Relaxed surfaces of Mn4Co4GeSi3 (Pm)

Miller indices refer to the conventional cell with roughly a = 5.8 Å, b = 3.7 Å, c = 6.9 Å, beta = 90.3°. A slab's termination, or an adsorbate's site, needn't be the most stable one. Unless it was free, the lattice is the bulk crystal's, which may come from another functional.

A (10-1) slab (12 Co, 3 Ge, 12 Mn and 9 Si atoms, net moment 50.5 μB), relaxed in r2SCAN with the first 12 atoms held:
36
Lattice="3.7309 0 0 0 8.9091 0 0 0 26.2094" pbc="T T F"
Mn 1.865 0.786 11.648
Ge 0 2.603 11.563
Mn 0 5.194 11.799
Co 1.865 7.127 12.137
Si 0 8.275 12.644
Co 1.865 3.283 12.709
Co 0 1.434 13.602
Si 1.865 5.352 13.556
Co 0 6.486 14.041
Mn 1.865 8.515 14.371
Si 1.865 2.155 14.647
Mn 0 3.918 14.558
Ge 0 6.487 7.055
Mn 0 0.092 7.466
Mn 1.865 4.659 7.46
Co 1.865 1.981 7.772
Si 0 3.116 8.132
Co 1.865 7.051 8.278
Si 1.865 0.205 9.136
Co 0 5.223 9.136
Co 0 1.346 9.647
Mn 1.865 3.321 9.954
Mn 0 7.665 10.139
Si 1.865 5.907 10.205
Ge 0 7.769 15.984
Mn 1.865 5.945 16.071
Mn 0 1.472 16.236
Co 1.865 3.349 16.542
Si 0 4.502 17.072
Co 1.865 8.428 17.168
Co 0 6.556 17.992
Si 1.865 1.617 18.094
Co 0 2.747 18.451
Mn 0 0.058 18.791
Mn 1.865 4.626 18.752
Si 1.865 7.114 19.01

A (101) slab (12 Co, 3 Ge, 12 Mn and 9 Si atoms, net moment 50.2 μB), relaxed in r2SCAN with the first 12 atoms held:
36
Lattice="3.7309 0 0 0 8.9531 0 0 0 26.1106" pbc="T T F"
Si 0 5.071 11.541
Mn 1.865 6.814 11.571
Mn 0 2.5 11.741
Co 1.865 0.575 12.082
Co 1.865 4.392 12.597
Ge 0 8.29 12.576
Si 1.865 2.315 13.496
Co 0 6.174 13.525
Co 0 1.171 14.047
Mn 1.865 8.093 14.384
Mn 0 3.759 14.454
Si 1.865 5.519 14.57
Si 0 1.146 7.188
Mn 1.865 2.919 7.38
Mn 0 7.615 7.447
Co 1.865 5.758 7.706
Ge 0 4.525 7.983
Co 1.865 0.586 8.232
Co 0 2.4 9.108
Si 1.865 7.469 9.114
Co 0 6.313 9.657
Mn 1.865 4.365 9.95
Mn 0 8.949 10.07
Si 1.865 1.763 10.172
Si 0 8.845 15.943
Mn 1.865 1.638 15.966
Mn 0 6.254 16.148
Co 1.865 4.373 16.463
Ge 0 3.126 16.979
Co 1.865 8.182 17.015
Co 0 1.016 17.91
Si 1.865 6.081 17.999
Co 0 4.956 18.386
Mn 1.865 3.024 18.726
Mn 0 7.613 18.706
Si 1.865 0.489 18.925

A (11-2) slab (20 Co, 5 Ge, 20 Mn and 15 Si atoms, net moment 83 μB), relaxed in r2SCAN with the first 19 atoms held:
60
Lattice="6.9011 0 0 2.8385 9.2322 0 0 0 24.8463" pbc="T T F"
Si 4.868 2.69 10.612
Si 7.309 5.024 10.593
Co 6.023 6.869 10.785
Si 1.681 1.603 11.845
Co 3.435 6.634 11.755
Ge 8.964 8.467 11.882
Mn 3.666 0.007 12.036
Mn 5.283 4.7 12.137
Co 7.875 3.682 12.325
Co 3.552 2.754 12.419
Mn 6.162 1.73 12.628
Mn 7.704 6.354 12.728
Si 2.851 4.818 12.919
Si 5.292 7.152 12.901
Co 4.006 8.997 13.092
Co 8.319 8.762 14.062
Ge 4.108 1.362 14.189
Si 6.565 3.731 14.153
Mn 1.649 2.135 14.343
Ge 5.982 4.328 7.093
Si 8.502 6.585 7.244
Co 7.392 2.505 7.264
Mn 3.576 5.044 7.518
Mn 2.405 0.437 7.615
Co 7.774 8.641 7.748
Co 3.462 7.706 7.832
Mn 6.085 6.726 8.021
Si 6.804 0.558 8.179
Mn 4.876 2.206 8.163
Si 2.462 2.916 8.21
Co 7.973 4.735 8.408
Co 5.461 4.502 9.436
Ge 4.094 6.355 9.6
Si 6.514 8.707 9.557
Mn 8.512 7.122 9.735
Mn 7.324 2.547 9.807
Co 2.986 1.57 10.018
Co 5.56 0.622 10.104
Mn 4.047 8.861 10.254
Mn 2.82 4.222 10.407
Mn 3.326 6.8 14.492
Co 5.871 5.815 14.629
Co 1.551 4.85 14.739
Mn 4.104 3.878 14.977
Mn 5.71 8.462 15.028
Si 0.44 0.017 15.178
Si 7.762 6.934 15.209
Co 6.061 1.87 15.338
Co 3.523 1.663 16.445
Mn 6.539 4.233 16.6
Si 4.627 5.876 16.565
Ge 2.051 3.488 16.675
Mn 8.216 8.932 16.753
Co 3.91 7.967 16.9
Co 6.505 6.997 17.017
Mn 0.923 1.297 17.236
Mn 2.129 6.024 17.172
Si 5.48 2.117 17.528
Co 4.147 3.919 17.54
Si 5.786 9.046 17.525

A (112) slab (20 Co, 5 Ge, 20 Mn and 15 Si atoms, net moment 83.5 μB), relaxed in r2SCAN with the first 20 atoms held:
60
Lattice="6.9011 0 0 -2.8954 9.2571 0 0 0 24.8672" pbc="T T F"
Mn -0.48 7.595 10.441
Si 3.989 6.824 10.619
Si 1.547 9.159 10.644
Co 2.674 5.028 10.824
Co 0.095 5.193 11.742
Ge 1.213 1.02 11.875
Si 5.687 3.375 11.932
Mn 3.266 2.605 12.121
Mn 1.941 7.134 12.136
Co -2.327 8.127 12.34
Co 0.261 9.112 12.498
Mn 5.655 0.927 12.657
Mn 4.404 5.46 12.742
Si 1.972 4.69 12.92
Si -0.47 7.025 12.945
Co 0.657 2.893 13.125
Co 4.979 3.059 14.043
Si 3.67 1.241 14.233
Ge 3.202 8.143 14.176
Mn 1.249 0.47 14.422
Ge 5.199 5.277 7.149
Co 0.045 0.105 7.281
Si 2.677 7.592 7.306
Mn 1.955 2.141 7.611
Mn 0.314 6.803 7.615
Co 4.501 3.164 7.747
Co 0.203 4.16 7.948
Mn 2.746 5.17 8.045
Mn 4.43 0.414 8.19
Si -0.537 2.048 8.223
Si -0.869 8.926 8.224
Co 4.637 7.135 8.442
Co 2.109 7.312 9.489
Ge 3.194 3.151 9.595
Si 0.806 5.488 9.659
Mn 6.878 0.029 9.811
Mn 5.269 4.73 9.779
Co 2.574 0.975 10.025
Co 5.156 1.995 10.192
Mn 0.691 3.035 10.285
Mn 0.019 5.046 14.536
Co 2.533 5.986 14.692
Co -1.753 6.996 14.801
Mn 2.409 3.334 15.018
Mn 0.729 8.002 15.005
Si -0.043 2.589 15.196
Si 4.443 4.893 15.216
Co 5.547 0.782 15.38
Co 3.016 0.935 16.396
Si -1.278 8.388 16.611
Mn 3.225 7.691 16.686
Mn 4.905 2.915 16.751
Ge 1.291 6.002 16.756
Co 0.576 3.816 16.942
Co 3.24 4.823 17.071
Mn 0.445 1.255 17.229
Mn -1.258 5.902 17.171
Si 2.469 2.768 17.505
Si 4.968 0.53 17.561
Co 0.69 8.046 17.612
